Relaxed structures from a DFT study of these cases:
- Ge on In's site with added H near the interface of amorphous HfO2 on amorphous In2O3
- Ge on In's site near the interface of amorphous HfO2 on amorphous In2O3

They can include metastable forms and reference structures, such as a clean host or a free molecule. Learned potentials proposed many of the starting structures, and made any amorphous part.

A periodic cell (GeHf40In51O158, charge +1), relaxed in r2SCAN:
250
Lattice="11 0 0 0 11 0 0 0 26.2338" pbc="T T T"
O 10.905 9.515 0.027
Hf 5.424 5.515 0.217
Hf 7.74 8.213 0.241
O 5.852 9.518 0.248
O 9.53 7.208 0.294
O 10.976 4.596 0.406
In 9.841 0.255 0.61
O 1.108 0.86 0.556
O 3.814 6.549 0.617
O 7.743 0.902 0.733
In 1.737 5.766 0.722
O 2.734 3.726 0.987
O 2.822 9.704 1.133
In 5.758 0.391 1.39
In 0.784 2.923 1.371
In 4.385 8.37 1.495
O 3.809 1.314 1.595
O 8.681 9.43 1.699
O 6.558 7.457 1.832
O 9.934 2.006 1.855
In 7.965 2.882 2.001
O 5.58 4.715 2.022
In 10.676 8.424 1.952
O 1.434 7.347 2.185
In 2.163 0.187 2.46
O 6.125 2.094 2.624
In 4.225 3.129 2.669
O 1.023 4.834 2.871
O 8.281 4.729 3.016
O 0.22 10.264 3.12
O 5.66 10.212 3.233
O 1.393 2.003 3.267
In 7.454 9.076 3.349
In 6.555 5.946 3.412
O 4.232 7.573 3.468
In 10.157 5.412 3.609
O 9.851 7.52 3.73
In 2.375 6.523 3.839
In 10.326 1.43 3.875
O 8.288 1.968 4.057
O 3.521 4.537 4.158
In 6.391 0.94 4.547
O 2.718 10.599 4.513
O 4.402 1.998 4.635
In 1.585 3.656 4.626
O 10.44 3.463 4.732
O 7.051 7.541 4.66
In 4.267 9.082 4.943
O 7.897 10.356 4.983
In 0.832 9.678 5.093
O 6.449 4.933 5.349
O 2.258 8.113 5.377
In 8.341 3.578 5.469
O 1.283 5.639 5.549
O 10.717 0.536 5.702
O 9.216 5.548 5.669
In 8.923 7.589 5.713
In 4.803 3.705 5.791
In 3.263 0.905 6.136
O 6.78 2.333 6.216
O 5.136 10.681 6.223
O 1.901 2.613 6.405
O 10.364 8.946 6.489
In 8.991 10.623 6.687
O 4.647 7.928 6.762
In 10.765 5.025 6.992
In 6.087 6.338 6.96
In 2.665 6.757 7.033
O 4.225 5.223 7.187
O 7.512 7.941 7.298
O 9.671 3.186 7.436
In 0.366 1.687 7.482
O 4.265 2.376 7.474
O 1.922 10.936 7.576
In 6.071 1.403 7.901
In 5.726 9.335 8.017
O 1.577 5.063 8.124
O 10.083 6.522 8.306
O 7.469 10.785 8.263
O 10.211 0.184 8.356
In 2.997 3.659 8.518
In 0.435 9.309 8.533
O 7.283 5.259 8.551
O 1.74 7.722 8.616
O 4.741 0.04 9.016
In 8.272 7.223 9.138
O 1.508 2.243 9.325
In 8.713 3.596 9.343
O 5.923 7.807 9.456
In 2.666 0.432 9.571
O 6.668 2.49 9.589
In 0.71 6.107 9.713
O 9.639 8.938 9.669
In 8.88 10.95 9.99
O 4.046 4.342 10.144
O 10.444 4.45 10.067
In 6.037 4.582 10.113
O 1.379 10.044 10.389
O 9.39 1.916 10.626
In 5.521 0.838 10.871
In 0.382 2.914 11.108
O 8.032 7.373 11.186
Ge 5.489 7.993 11.24
O 5.976 9.777 11.22
O 3.569 1.276 11.29
O 7.763 4.361 11.336
O 3.694 7.596 11.25
O 1.704 4.791 11.543
O 0.576 7.209 11.464
O 5.725 6.129 11.596
In 9.787 8.311 11.78
In 2.035 8.727 11.837
In 3.675 5.468 11.966
O 8.905 10.252 12.001
O 6.877 1.094 12.319
In 8.268 2.656 12.418
In 7.623 6.043 12.73
O 0.996 1.675 12.762
O 10.216 3.72 12.886
In 0.234 5.532 12.944
In 3.022 2.306 13.052
O 4.496 3.739 13.069
O 5.891 8.226 13.124
In 7.019 10.109 13.14
O 0.247 9.11 13.276
O 9.54 6.847 13.412
O 3.198 9.121 13.521
In 10.151 10.825 13.622
O 9.248 1.613 14.002
O 3.936 6.097 14.118
O 7.141 3.33 14.166
O 1.599 3.968 14.226
O 3.647 1.011 14.572
Hf 0.13 2.649 14.558
O 6.754 5.879 14.591
O 8.769 9.347 14.589
Hf 4.488 8.06 14.725
Hf 5.42 4.239 14.817
O 0.778 6.414 14.782
In 2.208 10.442 14.769
O 6.845 0.273 15.07
O 0.468 0.542 15.148
Hf 10.45 7.961 15.143
Hf 2.441 5.478 15.527
Hf 7.932 2.156 15.632
O 9.659 3.587 15.661
O 6.225 8.395 15.729
O 1.204 8.831 15.7
O 3.596 3.818 15.908
O 3.836 9.744 16.07
Hf 4.899 0.599 16.181
O 5.897 2.557 16.281
O 9.197 6.488 16.251
O 3.365 7.177 16.323
Hf 7.135 6.781 16.454
Hf 8.026 9.999 16.455
O 9.125 0.737 16.552
O 0.909 2.459 16.579
O 5.686 5.317 16.714
O 9.968 9.211 16.847
Hf 9.383 4.7 17.291
Hf 0.098 0.795 17.387
O 1.781 5.056 17.383
Hf 2.279 8.534 17.372
O 8.034 3.188 17.492
O 6.243 10.691 17.452
O 3.635 1.141 17.616
Hf 2.575 3.108 17.65
O 7.743 8.328 17.75
O 1.467 10.397 17.884
Hf 6.246 3.96 18.026
O 0.682 7.478 18.132
O 7.644 5.587 18.256
O 4.404 3.407 18.556
O 10.623 4.448 18.776
Hf 9.929 8.596 18.816
O 8.489 10.328 18.791
O 1.488 1.666 18.942
O 10.065 1.558 19.009
Hf 6.563 9.65 19.116
O 3.16 9.021 19.209
Hf 2.913 0.132 19.378
Hf 1.223 5.821 19.375
O 5.82 7.823 19.423
O 2.131 3.876 19.636
O 3.165 6.245 19.611
O 9.053 7.181 19.895
O 4.961 10.712 19.89
Hf 0.235 2.921 20.128
O 6.119 4.467 20.096
Hf 7.132 6.392 20.244
O 10.503 9.88 20.247
Hf 8.943 0.569 20.401
Hf 4.083 3.647 20.521
O 7.205 1.775 20.568
Hf 4.028 7.651 20.559
O 0.51 7.406 20.666
O 3.657 1.678 20.785
O 7.19 10.215 21.04
O 0.294 4.902 21.182
O 1.932 10.72 21.211
O 9.583 2.463 21.319
O 8.433 5.116 21.295
Hf 5.626 0.752 21.523
O 5.484 6.645 21.593
Hf 7.456 3.459 21.816
Hf 9.895 6.521 21.848
Hf 0.851 9.078 21.753
O 1.09 2.449 21.986
O 3.204 4.71 21.973
O 7.814 7.575 21.991
O 5.377 2.832 22.138
O 2.78 8.01 22.097
O 9.328 0.102 22.349
O 10.017 8.512 22.655
O 4.265 10.891 22.715
Hf 2.484 1.044 22.814
Hf 8.049 9.546 22.879
Hf 1.317 4.434 23.023
O 6.489 4.747 23.222
Hf 10.243 1.755 23.262
O 0.57 6.415 23.268
Hf 6.589 6.756 23.449
O 6.788 0.291 23.489
O 8.224 2.736 23.482
Hf 4.449 4.38 23.589
O 6.192 8.79 23.666
O 0.824 0.56 23.802
O 2.995 2.806 23.808
O 9.093 6.291 23.911
O 1.167 8.997 23.851
O 10.754 3.626 24
O 4.656 6.375 24.147
Hf 2.652 7.289 24.071
O 2.528 5.222 24.463
Hf 5.054 10.289 24.532
Hf 10.476 7.867 24.711
O 8.605 9.041 24.81
O 3.158 0.416 24.853
O 3.55 8.902 24.93
O 9.37 1.088 24.993
Hf 7.445 1.758 25.083
In 9.408 4.726 25.297
O 4.964 3.848 25.492
O 5.499 1.128 25.561
O 6.886 6.585 25.552
O 1.285 7.349 25.64
Hf 1.813 10.082 25.573
In 3.53 2.23 25.872
O 7.878 3.56 26.144

A periodic cell (GeHf40In51O158, charge +1), relaxed in r2SCAN:
250
Lattice="11 0 0 0 11 0 0 0 26.2338" pbc="T T T"
O 10.89 9.501 0.023
Hf 7.726 8.165 0.221
Hf 5.522 5.505 0.3
O 9.525 7.173 0.279
O 5.843 9.484 0.257
O 10.989 4.582 0.402
In 9.85 0.251 0.61
O 1.089 0.841 0.567
In 1.78 5.726 0.627
O 3.857 6.489 0.581
O 7.748 0.878 0.734
O 2.733 3.694 0.996
O 2.805 9.677 1.125
In 5.757 0.355 1.392
In 0.779 2.917 1.395
In 4.354 8.324 1.459
O 3.805 1.28 1.597
O 6.509 7.263 1.704
O 8.662 9.363 1.691
O 9.926 1.997 1.872
In 10.696 8.368 1.922
In 7.952 2.861 2.02
O 5.593 4.635 2.078
O 1.464 7.281 2.131
In 2.149 0.16 2.455
O 6.123 2.039 2.638
In 4.213 3.083 2.685
O 1.013 4.783 2.886
O 8.273 4.696 3.067
O 0.211 10.22 3.098
O 5.667 10.174 3.238
O 1.389 1.97 3.281
In 6.533 5.93 3.435
O 4.249 7.533 3.441
In 7.496 9.115 3.363
In 10.162 5.385 3.621
O 9.922 7.499 3.746
In 2.375 6.475 3.808
In 10.322 1.419 3.89
O 8.282 1.945 4.071
O 3.515 4.512 4.166
O 2.712 10.566 4.508
In 6.376 0.924 4.56
O 4.388 1.977 4.644
In 1.582 3.627 4.639
O 7.093 7.551 4.599
O 10.437 3.435 4.766
In 4.266 9.051 4.917
O 7.896 10.363 5.003
In 0.819 9.626 5.063
O 2.26 8.073 5.338
O 6.428 4.951 5.379
In 8.323 3.573 5.458
O 1.275 5.615 5.549
O 10.728 0.5 5.7
O 9.21 5.526 5.674
In 8.927 7.561 5.713
In 4.798 3.688 5.801
In 3.253 0.873 6.137
O 6.754 2.343 6.215
O 5.133 10.66 6.212
O 1.899 2.586 6.413
O 10.364 8.921 6.489
O 4.64 7.905 6.744
In 9.004 10.602 6.696
In 10.758 4.989 6.993
In 6.058 6.309 7.028
In 2.644 6.73 7.012
O 4.201 5.196 7.205
O 7.504 7.91 7.284
O 9.662 3.157 7.447
In 0.363 1.667 7.485
O 4.256 2.35 7.48
O 1.922 10.914 7.586
In 6.067 1.387 7.899
In 5.722 9.317 7.999
O 1.563 5.035 8.125
O 10.075 6.496 8.3
O 7.469 10.769 8.255
O 10.213 0.165 8.362
In 2.992 3.64 8.524
In 0.441 9.294 8.532
O 7.274 5.232 8.571
O 1.735 7.699 8.6
O 4.741 0.013 9.009
In 8.272 7.207 9.133
O 1.504 2.224 9.331
In 8.71 3.576 9.347
O 5.914 7.776 9.431
In 2.667 0.416 9.572
O 6.665 2.46 9.595
In 0.705 6.09 9.708
O 9.636 8.919 9.662
In 8.874 10.931 9.99
O 10.436 4.437 10.073
In 6.031 4.543 10.134
O 4.04 4.32 10.152
O 1.379 10.027 10.386
O 9.386 1.898 10.629
In 5.528 0.804 10.863
In 0.379 2.902 11.109
O 8.021 7.362 11.181
O 3.698 7.59 11.242
Ge 5.498 7.974 11.225
O 6.014 9.749 11.19
O 3.579 1.251 11.287
O 7.761 4.34 11.342
O 1.701 4.783 11.538
O 0.573 7.198 11.456
O 5.725 6.116 11.594
In 9.782 8.297 11.775
In 2.033 8.712 11.836
In 3.669 5.465 11.964
O 8.907 10.24 11.999
O 6.866 1.075 12.328
In 8.264 2.634 12.42
In 7.626 6.026 12.728
O 1.007 1.67 12.759
O 10.213 3.708 12.884
In 0.233 5.521 12.942
In 3.033 2.296 13.038
O 4.497 3.736 13.065
O 5.883 8.224 13.115
In 7.022 10.091 13.14
O 0.24 9.097 13.27
O 9.537 6.835 13.405
O 3.196 9.122 13.513
In 10.149 10.813 13.624
O 9.248 1.602 14.002
O 3.931 6.095 14.11
O 7.14 3.325 14.164
O 1.593 3.972 14.223
O 3.651 1.012 14.568
Hf 0.133 2.643 14.554
O 6.749 5.875 14.587
O 8.764 9.339 14.587
Hf 4.484 8.058 14.718
Hf 5.418 4.234 14.815
O 0.777 6.415 14.777
In 2.209 10.448 14.759
O 6.845 0.269 15.071
O 0.467 0.541 15.143
Hf 10.449 7.956 15.141
Hf 2.438 5.475 15.521
Hf 7.931 2.151 15.632
O 9.658 3.579 15.657
O 6.22 8.393 15.721
O 1.202 8.837 15.687
O 3.596 3.818 15.905
O 3.833 9.744 16.062
Hf 4.9 0.597 16.178
O 9.192 6.482 16.243
O 5.894 2.554 16.279
O 3.361 7.176 16.315
Hf 7.131 6.782 16.449
Hf 8.027 9.996 16.455
O 9.126 0.735 16.552
O 0.912 2.458 16.574
O 5.684 5.315 16.711
O 9.969 9.207 16.843
Hf 9.381 4.697 17.282
Hf 0.095 0.8 17.387
O 1.776 5.052 17.376
Hf 2.276 8.54 17.357
O 8.031 3.185 17.488
O 6.242 10.693 17.452
O 3.635 1.141 17.614
Hf 2.575 3.11 17.651
O 7.745 8.328 17.741
O 1.458 10.4 17.881
Hf 6.242 3.957 18.023
O 0.682 7.475 18.108
O 7.643 5.585 18.248
O 4.401 3.408 18.559
O 10.62 4.448 18.769
Hf 9.94 8.598 18.816
O 8.492 10.328 18.791
O 1.487 1.673 18.94
O 10.063 1.564 19.01
Hf 6.566 9.654 19.114
O 3.159 9.034 19.187
Hf 2.912 0.14 19.375
Hf 1.218 5.823 19.36
O 5.818 7.827 19.391
O 2.13 3.883 19.637
O 3.157 6.253 19.591
O 9.046 7.19 19.887
O 4.958 10.708 19.896
Hf 0.233 2.927 20.128
O 6.121 4.462 20.091
Hf 7.132 6.392 20.224
O 10.504 9.894 20.243
Hf 8.944 0.572 20.404
Hf 4.084 3.655 20.528
Hf 4.022 7.665 20.524
O 7.205 1.78 20.574
O 0.495 7.419 20.632
O 3.661 1.684 20.78
O 7.192 10.221 21.04
O 0.287 4.906 21.176
O 1.93 10.734 21.209
O 9.585 2.466 21.324
O 8.43 5.119 21.283
Hf 5.625 0.758 21.524
O 5.477 6.65 21.539
Hf 0.848 9.085 21.736
Hf 7.45 3.469 21.82
Hf 9.897 6.521 21.835
O 1.094 2.458 21.986
O 3.201 4.713 21.985
O 7.806 7.575 21.988
O 5.374 2.833 22.142
O 2.776 8.041 22.06
O 9.328 0.106 22.354
O 10.014 8.512 22.639
O 4.263 10.906 22.723
Hf 2.481 1.052 22.818
Hf 8.049 9.546 22.876
Hf 1.32 4.439 23.019
O 6.47 4.763 23.203
O 0.628 6.442 23.22
Hf 10.241 1.766 23.265
Hf 6.52 6.78 23.401
O 6.79 0.303 23.5
O 8.219 2.754 23.495
Hf 4.444 4.387 23.614
O 6.175 8.812 23.645
O 0.822 0.577 23.811
O 3.002 2.808 23.817
O 1.158 9.018 23.831
O 9.178 6.277 23.898
O 10.757 3.636 23.996
O 4.595 6.412 24.035
Hf 2.635 7.296 24.027
O 2.506 5.221 24.497
Hf 5.042 10.294 24.533
Hf 10.475 7.863 24.691
O 8.594 9.018 24.801
O 3.152 0.418 24.865
O 3.537 8.903 24.915
O 9.371 1.1 24.998
Hf 7.447 1.757 25.088
In 9.41 4.727 25.308
O 4.978 3.88 25.515
O 6.893 6.565 25.463
O 5.5 1.125 25.575
O 1.284 7.364 25.619
Hf 1.802 10.075 25.564
In 3.548 2.232 25.878
O 7.866 3.572 26.169

A periodic cell (GeHf40In51O158, charge +3), relaxed in r2SCAN:
250
Lattice="11 0 0 0 11 0 0 0 26.2338" pbc="T T T"
O 10.882 9.519 0.024
Hf 7.724 8.165 0.235
Hf 5.603 5.477 0.314
O 9.53 7.184 0.287
O 5.835 9.478 0.293
O 10.978 4.587 0.412
O 3.902 6.432 0.533
In 9.833 0.258 0.636
O 1.077 0.859 0.572
In 1.802 5.697 0.571
O 7.738 0.899 0.75
O 2.73 3.691 1.001
O 2.777 9.696 1.13
In 5.749 0.346 1.414
In 0.769 2.922 1.391
In 4.287 8.294 1.356
O 3.807 1.286 1.609
O 6.555 7.189 1.674
O 8.661 9.373 1.704
O 9.92 2.01 1.9
In 10.724 8.354 1.896
In 7.94 2.859 2.029
O 5.621 4.599 2.092
O 1.502 7.261 2.076
In 2.143 0.179 2.456
O 6.127 2.019 2.675
In 4.223 3.079 2.696
O 1.006 4.772 2.896
O 8.259 4.662 3.149
O 0.216 10.217 3.072
O 1.386 1.976 3.292
O 5.659 10.186 3.304
In 6.496 5.951 3.437
O 4.275 7.506 3.353
In 7.505 9.148 3.375
In 10.162 5.391 3.611
In 2.393 6.451 3.754
O 9.995 7.509 3.757
In 10.335 1.449 3.915
O 8.293 1.93 4.106
O 3.534 4.515 4.168
O 2.716 10.57 4.511
In 6.378 0.945 4.587
In 1.608 3.626 4.631
O 7.131 7.561 4.587
O 4.376 1.984 4.671
O 10.457 3.458 4.841
In 4.254 9.053 4.799
In 0.807 9.582 5.005
O 7.862 10.355 5.058
O 2.263 8.059 5.261
In 8.275 3.621 5.394
O 6.394 4.977 5.374
O 1.314 5.611 5.539
O 10.774 0.494 5.698
O 9.192 5.537 5.671
In 8.95 7.569 5.7
In 4.794 3.684 5.832
In 3.23 0.876 6.135
O 6.736 2.394 6.241
O 5.149 10.745 6.278
O 1.911 2.606 6.433
O 10.374 8.928 6.483
O 4.659 7.928 6.587
In 9.042 10.626 6.682
In 10.778 4.923 6.906
In 6.041 6.333 6.997
In 2.638 6.727 6.952
O 4.205 5.202 7.239
O 7.501 7.913 7.303
In 0.373 1.676 7.491
O 4.243 2.311 7.534
O 9.682 3.139 7.496
O 1.959 10.921 7.628
In 5.757 9.351 7.819
In 6.056 1.349 7.89
O 1.542 5.005 8.117
O 10.134 6.468 8.201
O 7.487 10.764 8.259
O 10.238 0.164 8.358
In 2.959 3.617 8.513
O 1.752 7.698 8.55
In 0.475 9.303 8.499
O 7.271 5.24 8.575
In 8.395 7.157 9.055
O 5.611 7.735 9.17
O 4.82 10.947 9.198
In 8.715 3.604 9.34
O 1.48 2.211 9.357
In 2.677 0.402 9.603
O 6.61 2.452 9.602
O 9.657 8.912 9.633
In 0.704 6.093 9.656
In 8.904 10.945 9.96
In 5.991 4.509 10.067
O 4.016 4.237 10.174
O 10.351 4.526 10.177
O 1.368 10.014 10.393
O 9.363 1.916 10.631
Ge 5.065 7.657 10.801
In 5.444 1.064 10.906
In 0.347 2.913 11.095
O 3.359 7.311 11.097
O 7.967 7.34 11.056
O 3.491 1.292 11.356
O 7.656 4.298 11.352
O 0.482 7.147 11.421
O 5.608 6.141 11.546
O 1.618 4.684 11.555
O 5.455 9.22 11.607
In 9.714 8.28 11.738
In 1.919 8.666 11.846
In 3.561 5.291 12.007
O 8.959 10.25 11.976
O 6.921 0.943 12.212
In 8.27 2.622 12.444
In 7.602 6.021 12.622
O 0.879 1.57 12.75
O 10.178 3.683 12.919
In 0.126 5.526 12.891
O 5.841 8.801 12.993
In 2.935 2.29 13.144
O 4.496 3.665 13.065
O 0.219 9.06 13.24
O 9.451 6.866 13.365
In 7.305 10.266 13.402
In 10.424 10.948 13.386
O 3.128 9.126 13.452
O 9.23 1.526 14.018
O 3.818 6.135 14.024
O 7.129 3.223 14.165
O 1.623 3.856 14.191
O 6.668 5.829 14.426
O 3.683 0.993 14.587
Hf 0.082 2.644 14.609
O 0.722 6.362 14.738
Hf 4.351 8.074 14.701
O 8.864 9.418 14.659
Hf 5.435 4.18 14.806
In 2.231 10.454 14.793
Hf 10.435 7.986 15.146
O 6.916 0.331 15.174
O 0.504 0.559 15.165
O 6.198 8.332 15.327
Hf 2.408 5.458 15.492
Hf 7.961 2.162 15.696
O 9.629 3.597 15.674
O 1.199 8.842 15.692
O 3.597 3.829 15.883
O 3.84 9.721 16.075
Hf 4.924 0.626 16.232
O 9.135 6.479 16.165
O 5.901 2.569 16.303
Hf 7.105 6.817 16.318
O 3.347 7.162 16.282
O 9.202 0.781 16.636
O 0.907 2.509 16.592
O 5.714 5.324 16.633
Hf 8.129 10.041 16.555
O 9.928 9.037 16.939
Hf 9.351 4.753 17.304
Hf 0.138 0.857 17.447
O 1.796 5.061 17.364
Hf 2.313 8.554 17.373
O 8.032 3.216 17.533
O 6.289 10.797 17.494
O 3.609 1.134 17.611
O 7.399 8.383 17.559
Hf 2.587 3.132 17.665
Hf 6.246 4.01 18.022
O 1.386 10.352 17.963
O 0.772 7.449 18.094
O 7.627 5.647 18.215
O 4.412 3.43 18.55
O 10.621 4.487 18.758
O 8.551 10.23 18.811
O 10.071 1.586 19.046
O 1.501 1.692 18.951
Hf 10.175 8.629 18.965
Hf 6.569 9.671 19.12
O 3.2 9.051 19.179
Hf 2.928 0.153 19.421
Hf 1.251 5.825 19.353
O 5.817 7.874 19.463
O 2.139 3.901 19.632
O 3.183 6.266 19.592
O 9.021 7.3 19.832
O 4.969 10.741 19.907
Hf 0.229 2.962 20.145
O 6.137 4.495 20.075
Hf 7.142 6.431 20.216
Hf 8.949 0.583 20.433
O 10.557 10.008 20.357
Hf 4.107 3.687 20.531
O 7.22 1.812 20.59
O 0.459 7.525 20.568
Hf 4.032 7.675 20.551
O 3.674 1.716 20.782
O 7.21 10.256 21.042
O 0.3 4.96 21.157
O 1.978 10.751 21.235
O 9.588 2.5 21.345
O 8.454 5.161 21.257
Hf 5.642 0.793 21.533
O 5.479 6.635 21.535
Hf 7.475 3.507 21.827
Hf 9.897 6.569 21.845
Hf 0.881 9.132 21.803
O 1.104 2.496 21.983
O 3.205 4.731 21.98
O 7.816 7.595 21.991
O 5.389 2.874 22.134
O 2.773 8.074 22.068
O 9.298 0.158 22.392
O 10.017 8.551 22.657
O 4.274 10.949 22.738
Hf 2.495 1.098 22.832
Hf 8.047 9.577 22.896
Hf 1.328 4.477 23.008
O 6.488 4.795 23.205
O 0.663 6.5 23.165
Hf 10.243 1.801 23.288
Hf 6.502 6.814 23.391
O 6.793 0.337 23.52
O 8.223 2.798 23.518
Hf 4.458 4.415 23.611
O 6.164 8.848 23.633
O 0.825 0.6 23.802
O 3.018 2.84 23.82
O 9.228 6.294 23.895
O 1.169 9.05 23.864
O 10.769 3.677 23.991
O 4.579 6.444 23.994
Hf 2.637 7.321 24.039
O 2.499 5.242 24.502
Hf 5.039 10.323 24.538
Hf 10.473 7.89 24.705
O 8.585 9.033 24.812
O 3.152 0.449 24.87
O 9.376 1.152 25.032
O 3.54 8.921 24.955
Hf 7.442 1.784 25.099
In 9.406 4.741 25.31
O 6.905 6.585 25.431
O 5.002 3.883 25.501
O 5.503 1.128 25.601
O 1.27 7.354 25.612
Hf 1.79 10.127 25.575
In 3.569 2.257 25.882
O 7.834 3.624 26.196

A periodic cell (GeHf40In51O158, charge +3), relaxed in r2SCAN:
250
Lattice="11 0 0 0 11 0 0 0 26.2338" pbc="T T T"
O 10.894 9.513 0.027
Hf 5.375 5.506 0.166
O 9.514 7.221 0.32
Hf 7.724 8.223 0.267
O 5.838 9.51 0.261
O 10.934 4.583 0.412
O 1.1 0.856 0.54
In 9.808 0.237 0.618
O 3.772 6.549 0.605
O 7.722 0.898 0.732
In 1.692 5.753 0.761
O 2.715 3.724 0.969
O 2.805 9.711 1.142
In 0.766 2.899 1.326
In 5.744 0.382 1.397
In 4.36 8.364 1.472
O 3.801 1.317 1.588
O 8.659 9.446 1.726
O 9.922 1.995 1.846
O 6.571 7.497 1.89
In 7.953 2.862 1.976
O 5.56 4.72 1.979
In 10.643 8.434 1.957
O 1.402 7.369 2.191
In 2.154 0.196 2.458
O 6.115 2.093 2.635
In 4.221 3.134 2.649
O 1.01 4.853 2.856
O 8.263 4.695 3.015
O 0.194 10.284 3.105
O 1.379 2.011 3.246
O 5.629 10.21 3.263
In 6.541 5.926 3.379
O 4.215 7.567 3.449
In 7.416 9.039 3.378
In 10.129 5.42 3.57
O 9.814 7.532 3.745
In 2.368 6.523 3.813
In 10.33 1.438 3.862
O 8.29 1.936 4.054
O 3.521 4.524 4.141
In 6.373 0.938 4.541
O 2.675 10.603 4.513
O 4.368 1.97 4.632
In 1.593 3.654 4.587
O 10.445 3.483 4.743
O 7.013 7.485 4.716
In 4.215 9.087 4.903
O 7.822 10.325 5.021
In 0.787 9.654 5.053
O 6.414 4.878 5.292
In 8.295 3.567 5.413
O 2.231 8.117 5.353
O 1.302 5.639 5.522
O 9.159 5.536 5.627
O 10.715 0.54 5.695
In 8.914 7.58 5.746
In 4.788 3.658 5.791
In 3.22 0.903 6.124
O 6.746 2.304 6.215
O 5.063 10.667 6.254
O 1.899 2.648 6.412
O 10.33 8.97 6.483
O 4.611 7.905 6.745
In 8.968 10.655 6.668
In 6.082 6.348 6.811
In 10.763 4.986 6.868
In 2.637 6.753 6.998
O 4.2 5.194 7.167
O 7.439 8.005 7.317
O 9.704 3.19 7.423
In 0.35 1.693 7.461
O 4.241 2.302 7.511
O 1.907 10.956 7.609
In 5.726 9.382 7.863
In 6.058 1.408 7.968
O 1.525 5.071 8.106
O 10.019 6.503 8.158
O 10.172 0.209 8.348
O 7.439 10.794 8.265
In 2.947 3.657 8.435
O 7.157 5.418 8.521
In 0.397 9.36 8.508
O 1.679 7.755 8.552
In 8.279 7.237 9.085
O 4.767 10.99 9.222
O 1.484 2.253 9.319
In 8.759 3.629 9.29
O 6.891 2.617 9.384
In 2.625 0.45 9.583
In 0.605 6.178 9.591
O 5.867 8.213 9.591
O 9.597 8.94 9.643
In 8.831 0.019 9.979
In 6.006 4.437 9.988
O 4.016 4.158 10.126
O 10.366 4.569 10.149
O 1.333 10.044 10.41
O 9.479 1.944 10.621
Ge 5.136 7.581 10.988
In 0.373 2.958 11.058
O 3.4 7.305 11.061
O 8.002 7.31 11.127
In 5.294 0.499 11.192
O 7.702 4.302 11.301
O 3.42 1.142 11.446
O 0.506 7.137 11.415
O 5.617 5.969 11.505
O 1.631 4.646 11.606
In 9.738 8.267 11.751
In 1.933 8.652 11.815
O 7.107 0.928 11.864
In 3.579 5.216 11.957
O 9.114 10.268 11.96
In 8.311 2.64 12.381
O 5.788 9.757 12.487
In 7.671 5.941 12.624
O 5.532 8.333 12.595
O 0.905 1.63 12.716
O 10.176 3.693 12.932
In 0.162 5.523 12.909
O 4.487 3.617 13.065
In 10.626 0.005 13.221
In 2.928 2.276 13.185
O 0.245 9.042 13.255
O 9.498 6.844 13.383
O 3.118 9.149 13.434
In 7.556 10.463 13.399
O 9.22 1.435 13.952
O 3.813 6.088 13.998
O 7.103 3.1 14.106
O 1.607 3.825 14.231
O 6.736 5.712 14.414
O 3.711 0.965 14.594
Hf 0.058 2.635 14.611
Hf 4.298 8.021 14.675
O 8.822 9.322 14.697
Hf 5.446 4.117 14.788
O 0.744 6.346 14.76
In 2.253 10.428 14.834
O 0.532 0.558 15.118
Hf 10.442 7.974 15.148
O 6.929 0.317 15.18
O 6.146 8.226 15.207
Hf 2.418 5.417 15.495
Hf 7.964 2.145 15.69
O 9.597 3.58 15.657
O 1.214 8.818 15.716
O 3.602 3.778 15.874
O 3.855 9.687 16.097
Hf 4.934 0.59 16.24
O 9.139 6.466 16.172
O 5.915 2.551 16.293
Hf 7.093 6.794 16.265
O 3.346 7.124 16.276
O 9.222 0.769 16.615
O 0.879 2.485 16.602
O 5.71 5.301 16.605
Hf 8.152 10.02 16.566
O 9.941 9.018 16.964
Hf 9.338 4.744 17.307
Hf 0.144 0.817 17.444
O 1.814 5.028 17.37
Hf 2.331 8.512 17.395
O 8.027 3.197 17.532
O 7.325 8.371 17.503
O 6.314 10.8 17.5
O 3.609 1.104 17.605
Hf 2.587 3.089 17.654
Hf 6.244 4.003 18.01
O 1.412 10.316 17.963
O 0.785 7.416 18.121
O 7.617 5.631 18.212
O 4.414 3.402 18.533
O 10.619 4.463 18.752
O 8.548 10.176 18.81
O 1.5 1.648 18.947
O 10.072 1.538 19.033
Hf 10.19 8.593 18.985
Hf 6.556 9.63 19.11
O 3.204 8.996 19.214
Hf 2.928 0.106 19.421
Hf 1.262 5.786 19.363
O 5.815 7.833 19.509
O 2.138 3.855 19.619
O 3.195 6.225 19.618
O 9.008 7.274 19.826
O 4.971 10.715 19.885
Hf 0.226 2.924 20.131
O 6.127 4.478 20.074
Hf 7.131 6.401 20.244
Hf 8.941 0.541 20.42
O 10.559 9.973 20.372
Hf 4.103 3.64 20.509
O 7.216 1.77 20.57
O 0.454 7.492 20.602
Hf 4.036 7.619 20.611
O 3.663 1.672 20.78
O 7.201 10.209 21.029
O 0.312 4.931 21.151
O 1.986 10.688 21.231
O 9.582 2.464 21.32
O 8.46 5.126 21.262
Hf 5.641 0.75 21.525
O 5.483 6.605 21.63
Hf 7.481 3.461 21.806
Hf 0.879 9.094 21.839
O 3.207 4.694 21.946
Hf 9.882 6.545 21.859
O 1.092 2.453 21.968
O 7.824 7.561 21.992
O 5.391 2.841 22.115
O 2.756 7.979 22.128
O 9.28 0.124 22.375
O 10.009 8.525 22.682
O 4.271 10.892 22.715
Hf 2.498 1.054 22.812
Hf 8.034 9.546 22.892
Hf 1.317 4.441 23
O 6.516 4.74 23.221
O 0.544 6.422 23.235
Hf 10.24 1.751 23.266
O 6.778 0.286 23.484
O 8.226 2.735 23.479
Hf 6.617 6.742 23.476
Hf 4.459 4.377 23.559
O 6.18 8.778 23.659
O 0.819 0.529 23.755
O 3.003 2.807 23.791
O 9.067 6.29 23.917
O 1.169 8.977 23.902
O 10.761 3.628 23.985
Hf 2.651 7.278 24.121
O 4.679 6.35 24.193
O 2.533 5.217 24.424
Hf 5.045 10.283 24.531
Hf 10.454 7.866 24.741
O 3.146 0.419 24.841
O 8.581 9.041 24.826
O 9.37 1.097 25.003
O 3.546 8.899 24.962
Hf 7.435 1.751 25.075
In 9.39 4.696 25.276
O 4.962 3.821 25.457
O 5.492 1.11 25.561
O 6.876 6.587 25.59
O 1.248 7.288 25.643
Hf 1.804 10.104 25.591
In 3.533 2.231 25.859
O 7.86 3.546 26.131
